Relaxed surfaces of SrBaGeSi3 (Pnma)

Miller indices refer to the conventional cell with roughly a = 8.8 Å, b = 6.7 Å, c = 11.3 Å. A slab's termination, or an adsorbate's site, needn't be the most stable one. Unless it was free, the lattice is the bulk crystal's, which may come from another functional.

A (210) slab (12 Ba, 12 Ge, 36 Si and 12 Sr atoms), relaxed in r2SCAN:
72
Lattice="11.3749 0 0 0 15.9606 0 0 0 27.0116" pbc="T T F"
Si 3.837 6.735 7.939
Si 1.851 14.716 7.939
Si 5.899 7.701 8.458
Si 11.163 15.681 8.458
Si 1.825 0.879 9.036
Sr 3.657 3.739 9.012
Si 3.863 8.859 9.036
Sr 2.03 11.719 9.012
Ge 6.856 3.107 9.407
Ge 10.206 11.088 9.407
Ba 1.051 7.147 9.613
Ba 4.637 15.127 9.613
Ba 10.337 2.339 10.26
Ba 6.725 10.319 10.26
Ge 4.491 6.855 10.374
Ge 1.197 14.835 10.374
Si 7.361 1.001 10.548
Si 9.702 8.982 10.548
Sr 7.662 6.219 10.851
Sr 9.401 14.199 10.851
Si 5.333 2.067 11.159
Si 0.355 10.047 11.159
Si 1.555 4.338 11.396
Si 4.132 12.318 11.396
Si 7.35 3.028 11.862
Si 9.712 11.008 11.862
Si 10.794 5.263 12.046
Si 6.269 13.243 12.046
Sr 2.372 1.081 12.473
Sr 3.316 9.061 12.473
Si 1.458 6.259 12.822
Si 4.229 14.239 12.822
Ba 4.493 4.645 13.238
Ba 1.195 12.625 13.238
Ge 10.595 0.815 13.306
Ge 6.468 8.795 13.306
Ge 0.78 4.038 13.705
Ge 4.907 12.018 13.705
Ba 6.882 0.208 13.773
Ba 10.18 8.189 13.773
Si 7.146 6.574 14.19
Si 9.917 14.555 14.19
Sr 9.003 3.772 14.539
Sr 8.059 11.753 14.539
Si 5.106 7.571 14.966
Si 0.581 15.551 14.966
Si 4.025 1.825 15.15
Si 1.663 9.805 15.15
Si 9.82 0.515 15.615
Si 7.243 8.496 15.615
Si 6.042 2.787 15.853
Si 11.02 10.767 15.853
Sr 1.974 6.615 16.161
Sr 3.713 14.595 16.161
Si 4.014 3.852 16.463
Si 1.673 11.832 16.463
Ge 10.178 5.979 16.638
Ge 6.884 13.959 16.638
Ba 1.038 2.514 16.752
Ba 4.649 10.494 16.752
Ba 6.738 5.687 17.399
Ba 10.324 13.667 17.399
Ge 4.519 1.746 17.605
Ge 1.168 9.726 17.605
Sr 7.718 1.114 17.999
Si 9.55 3.974 17.975
Sr 9.345 9.095 17.999
Si 7.512 11.954 17.975
Si 0.212 5.133 18.553
Si 5.476 13.113 18.553
Si 9.524 6.098 19.072
Si 7.538 14.078 19.072

A (001) slab (4 Ba, 4 Ge, 12 Si and 4 Sr atoms), relaxed in r2SCAN:
24
Lattice="6.6573 0 0 0 8.8011 0 0 0 26.0677" pbc="T T F"
Sr 4.993 8.478 8.267
Si 0.481 6.197 8.46
Si 2.848 6.197 8.46
Ge 1.664 8.29 9.085
Ba 1.664 3.176 9.214
Si 4.993 2.512 9.751
Si 1.664 6.298 10.56
Ba 4.993 5.748 11.223
Ge 4.993 0.543 11.317
Si 3.797 2.63 11.817
Si 6.189 2.63 11.817
Sr 1.664 0.106 12.46
Sr 1.664 4.507 13.608
Si 3.797 7.031 14.251
Si 6.189 7.031 14.251
Ba 4.993 1.347 14.844
Ge 4.993 4.944 14.751
Si 1.664 1.897 15.508
Si 4.993 6.913 16.317
Ba 1.664 7.577 16.854
Ge 1.664 3.889 16.982
Si 0.481 1.797 17.608
Si 2.848 1.797 17.608
Sr 4.993 4.077 17.8

A (010) slab (8 Ba, 8 Ge, 24 Si and 8 Sr atoms), relaxed in r2SCAN:
48
Lattice="8.8011 0 0 0 11.3749 0 0 0 28.1807" pbc="T T F"
Si 1.678 1.498 7.856
Si 6.079 4.19 7.856
Ge 3.742 0.842 8.972
Ba 7.394 1.372 8.978
Ba 2.994 4.315 8.978
Ge 8.143 4.845 8.972
Si 6.04 6.235 9.063
Si 1.64 10.828 9.063
Sr 8.774 7.949 9.473
Sr 4.373 9.113 9.473
Si 1.742 1.484 10.314
Si 6.143 4.203 10.314
Si 2.557 7.19 11.173
Si 6.957 9.873 11.173
Si 7.014 0.494 12.409
Sr 4.286 2.287 12.352
Sr 8.687 3.401 12.352
Si 2.614 5.194 12.409
Ba 5.809 6.764 12.461
Ba 1.408 10.299 12.461
Ge 0.576 6.632 12.57
Ge 4.977 10.43 12.57
Si 2.71 7.296 13.569
Si 7.111 9.767 13.569
Si 1.69 1.608 14.612
Si 6.091 4.079 14.612
Ge 3.824 0.945 15.611
Ge 8.225 4.743 15.611
Ba 7.393 1.076 15.719
Ba 2.992 4.611 15.719
Si 6.187 6.181 15.772
Sr 0.114 7.974 15.829
Sr 4.515 9.088 15.829
Si 1.787 10.881 15.772
Si 1.844 1.502 17.007
Si 6.244 4.185 17.007
Si 2.658 7.172 17.867
Si 7.059 9.89 17.867
Sr 4.428 2.262 18.708
Sr 0.027 3.425 18.708
Si 7.161 0.547 19.118
Si 2.761 5.14 19.118
Ge 0.658 6.529 19.208
Ba 5.807 7.06 19.203
Ba 1.407 10.003 19.203
Ge 5.059 10.533 19.208
Si 2.722 7.185 20.324
Si 7.123 9.877 20.324

A (100) slab (8 Ba, 8 Ge, 24 Si and 8 Sr atoms), relaxed in r2SCAN:
48
Lattice="6.6573 0 0 0 11.3749 0 0 0 33.5801" pbc="T T F"
Sr 4.993 7.948 8.266
Ge 4.993 4.781 8.605
Si 1.664 0.419 9.579
Ba 4.993 1.246 9.574
Si 0.471 9.735 9.61
Si 2.858 9.735 9.61
Si 3.776 4.128 10.651
Si 6.21 4.128 10.651
Si 4.993 6.133 10.762
Ba 1.664 6.746 11.092
Ge 1.664 10.384 11.687
Sr 4.993 9.099 12.303
Sr 1.664 2.283 12.386
Ge 4.993 0.955 12.966
Ba 4.993 4.594 13.799
Si 1.664 5.257 14.189
Si 0.465 7.319 14.188
Si 2.864 7.319 14.188
Si 3.793 1.624 15.014
Si 6.193 1.624 15.014
Si 4.993 10.936 15.022
Ba 1.664 10.295 15.381
Ge 1.664 6.657 16.246
Sr 4.993 7.983 16.707
Sr 1.664 3.392 16.873
Ge 4.993 4.718 17.334
Ba 4.993 1.08 18.199
Si 1.664 0.439 18.558
Si 0.464 9.751 18.566
Si 2.865 9.751 18.566
Si 3.794 4.056 19.393
Si 6.192 4.056 19.393
Si 4.993 6.118 19.391
Ba 1.664 6.781 19.781
Ge 1.664 10.42 20.614
Sr 4.993 9.092 21.194
Sr 1.664 2.276 21.277
Ge 4.993 0.991 21.894
Ba 4.993 4.629 22.488
Si 1.664 5.242 22.818
Si 0.448 7.247 22.93
Si 2.881 7.247 22.93
Si 3.8 1.64 23.97
Si 6.186 1.64 23.97
Ba 1.664 10.129 24.006
Si 4.993 10.956 24.001
Ge 1.664 6.594 24.975
Sr 1.664 3.426 25.314
